Relaxed structures: Pmmn RuB2(110) on Fm-3m Au(100)

3 cells of RuB2(110) on 8 of Au(100), with [001] along [001]; the film is strained by +1.8% and +0.5% in the plane and −0.6% along its normal. The learned potential PET-MAD placed the film on the substrate, for up to three pairs of terminations. DFT then relaxed up to 6 Å on each side of the interface, with the rest of the substrate held and the rest of the film rigid, and the same atoms of each slab alone.

The interface (48 Au, 60 B and 30 Ru atoms), relaxed in r2SCAN+rVV10:
138
Lattice="2.9074 2.9074 0 -11.6294 11.6294 0 0 0 35.84" pbc="T T F"
Au -1.451 4.355 6.573
Au 1.456 4.355 6.573
Au -4.358 7.262 6.573
Au -1.451 7.262 6.573
Au -7.266 10.17 6.573
Au -4.358 10.17 6.573
Au -10.173 13.077 6.573
Au -7.266 13.077 6.573
Au 0.001 2.9 8.61
Au -2.906 5.807 8.61
Au 0.001 5.807 8.61
Au -5.814 8.715 8.61
Au -2.906 8.715 8.61
Au -8.721 11.622 8.61
Au -5.814 11.622 8.61
Au -8.721 14.529 8.61
Au -1.447 1.457 10.677
Au -4.354 4.364 10.677
Au -1.447 4.364 10.677
Au -7.262 7.271 10.677
Au -4.354 7.271 10.677
Au -10.169 10.179 10.677
Au -7.262 10.179 10.677
Au -10.169 13.086 10.677
Au -0.016 2.889 12.733
Au -2.924 5.785 12.732
Au -0.035 5.794 12.724
Au -2.899 8.706 12.743
Au -8.689 8.769 12.724
Au -5.784 8.752 12.733
Au -11.6 11.634 12.743
Au -8.679 11.658 12.732
Au 1.383 4.321 14.726
Au -7.215 7.353 14.727
Au -1.582 4.301 14.819
Au -4.327 7.196 14.785
Au -7.194 10.318 14.82
Au -10.089 13.063 14.786
Au -1.511 7.148 14.859
Au -10.041 10.248 14.859
Au -0.049 2.806 16.747
Au -5.697 8.784 16.748
Au 0.014 0.093 16.834
Au -2.983 8.722 16.834
Au -0.093 5.569 16.926
Au -8.46 8.83 16.927
Au -3.106 5.587 17.003
Au -8.476 11.846 17.003
B 0.162 0.686 18.905
B -3.677 4.567 18.9
B 0.343 4.738 18.919
B -7.624 8.401 18.919
B -3.573 8.581 18.907
B -7.453 12.42 18.9
Ru -0.571 2.68 19.429
Ru -1.605 5.474 19.397
Ru -4.504 6.54 19.372
Ru -5.566 9.314 19.43
Ru -8.36 10.348 19.397
Ru -9.425 13.247 19.372
B 1.45 3.62 19.73
B -6.506 7.294 19.731
B -2.425 7.471 19.698
B -10.358 11.169 19.698
B -2.571 3.469 19.753
B -6.355 11.315 19.752
B -0.919 1.751 21.287
B -4.795 5.631 21.26
B -0.74 5.806 21.292
B -8.692 9.483 21.291
B -4.636 9.662 21.288
B -8.517 13.538 21.26
Ru 1.123 2.709 21.764
Ru -1.709 3.767 21.786
Ru -2.751 6.591 21.751
Ru -5.595 7.621 21.767
Ru -6.652 10.452 21.784
Ru -9.477 11.494 21.753
B 0.17 0.64 22.22
B -3.705 4.534 22.218
B 0.354 4.708 22.227
B -7.595 8.389 22.226
B -3.526 8.573 22.221
B -7.42 12.448 22.219
B -2.01 2.836 23.708
B 2.032 3.005 23.705
B -5.886 6.712 23.708
B -1.845 6.881 23.705
B -9.763 10.589 23.708
B -5.721 10.758 23.705
Ru 0.044 3.781 24.171
Ru -2.797 4.822 24.175
Ru -3.832 7.657 24.171
Ru -6.674 8.699 24.175
Ru -7.709 11.534 24.171
Ru -10.55 12.575 24.175
B -0.909 1.722 24.639
B -4.786 5.598 24.639
B -0.742 5.771 24.639
B -8.662 9.475 24.639
B -4.618 9.647 24.639
B -8.495 13.523 24.639
B -3.09 3.902 26.118
B 0.961 4.074 26.117
B -6.966 7.778 26.118
B -2.916 7.951 26.117
B -10.842 11.655 26.118
B -6.793 11.827 26.117
Ru -1.03 4.853 26.549
Ru -4.907 8.729 26.549
Ru -8.783 12.605 26.549
Ru 0.009 2.015 26.552
Ru -3.868 5.891 26.552
Ru -7.744 9.768 26.552
B -1.986 2.805 27.051
B 2.056 2.971 27.053
B -5.863 6.681 27.051
B -1.82 6.848 27.053
B -9.739 10.558 27.051
B -5.697 10.724 27.053
B -0.289 1.143 28.689
B -4.165 5.02 28.689
B -0.159 5.148 28.689
B -8.042 8.896 28.689
B -4.036 9.024 28.689
B -7.912 12.901 28.689
Ru 1.739 2.081 28.938
Ru -1.097 3.12 28.939
Ru -2.138 5.957 28.938
Ru -4.974 6.996 28.939
Ru -6.014 9.834 28.938
Ru -8.85 10.873 28.939
B -3.019 3.875 29.303
B 0.981 3.999 29.302
B -6.896 7.752 29.303
B -2.895 7.875 29.302
B -10.772 11.628 29.303
B -6.772 11.752 29.302

The strained slab of Pmmn RuB2(110) alone (60 B and 30 Ru atoms), relaxed in r2SCAN+rVV10:
90
Lattice="2.9074 2.9074 0 -11.6294 11.6294 0 0 0 24" pbc="T T F"
B 0.187 0.672 6.84
B -3.69 4.548 6.84
B 0.32 4.682 6.84
B -7.566 8.425 6.84
B -3.557 8.558 6.84
B -7.433 12.435 6.84
Ru -0.579 2.61 7.232
Ru -1.617 5.446 7.233
Ru -4.455 6.486 7.232
Ru -5.493 9.323 7.233
Ru -8.332 10.363 7.232
Ru -9.37 13.199 7.233
B -2.554 3.413 7.465
B 1.456 3.546 7.463
B -6.43 7.289 7.465
B -2.421 7.422 7.463
B -10.307 11.166 7.465
B -6.297 11.299 7.463
B -0.904 1.732 9.109
B -4.781 5.609 9.109
B -0.739 5.773 9.11
B -8.657 9.485 9.109
B -4.616 9.649 9.11
B -8.492 13.526 9.11
Ru 1.134 2.686 9.607
Ru -1.694 3.736 9.61
Ru -2.743 6.563 9.607
Ru -5.571 7.612 9.61
Ru -6.619 10.439 9.607
Ru -9.447 11.489 9.61
B 0.186 0.622 10.044
B -3.691 4.499 10.044
B 0.37 4.683 10.045
B -7.567 8.375 10.044
B -3.506 8.559 10.045
B -7.382 12.436 10.045
B -1.992 2.82 11.537
B 2.05 2.989 11.534
B -5.869 6.697 11.537
B -1.827 6.865 11.534
B -9.745 10.573 11.537
B -5.703 10.742 11.534
Ru 0.062 3.765 12
Ru -2.779 4.806 12.004
Ru -3.814 7.641 12
Ru -6.656 8.683 12.004
Ru -7.691 11.518 12
Ru -10.532 12.559 12.004
B -0.892 1.706 12.468
B -4.768 5.582 12.468
B -0.724 5.755 12.469
B -8.645 9.459 12.468
B -4.601 9.631 12.469
B -8.477 13.508 12.469
B -3.072 3.886 13.947
B 0.978 4.059 13.946
B -6.948 7.762 13.947
B -2.898 7.935 13.946
B -10.825 11.639 13.947
B -6.775 11.812 13.946
Ru 0.027 1.999 14.381
Ru -1.013 4.837 14.378
Ru -3.85 5.875 14.381
Ru -4.889 8.713 14.378
Ru -7.726 9.752 14.381
Ru -8.765 12.59 14.378
B -1.968 2.789 14.88
B 2.074 2.955 14.882
B -5.845 6.665 14.88
B -1.802 6.832 14.882
B -9.721 10.542 14.88
B -5.679 10.708 14.882
B -0.271 1.128 16.519
B -4.148 5.004 16.519
B -0.141 5.132 16.518
B -8.024 8.88 16.519
B -4.018 9.008 16.518
B -7.894 12.885 16.518
Ru 1.756 2.065 16.767
Ru -1.079 3.104 16.768
Ru -2.12 5.942 16.767
Ru -4.956 6.98 16.768
Ru -5.996 9.818 16.767
Ru -8.832 10.857 16.768
B -3.001 3.859 17.132
B 0.999 3.983 17.132
B -6.878 7.736 17.132
B -2.877 7.859 17.132
B -10.754 11.612 17.132
B -6.754 11.736 17.132
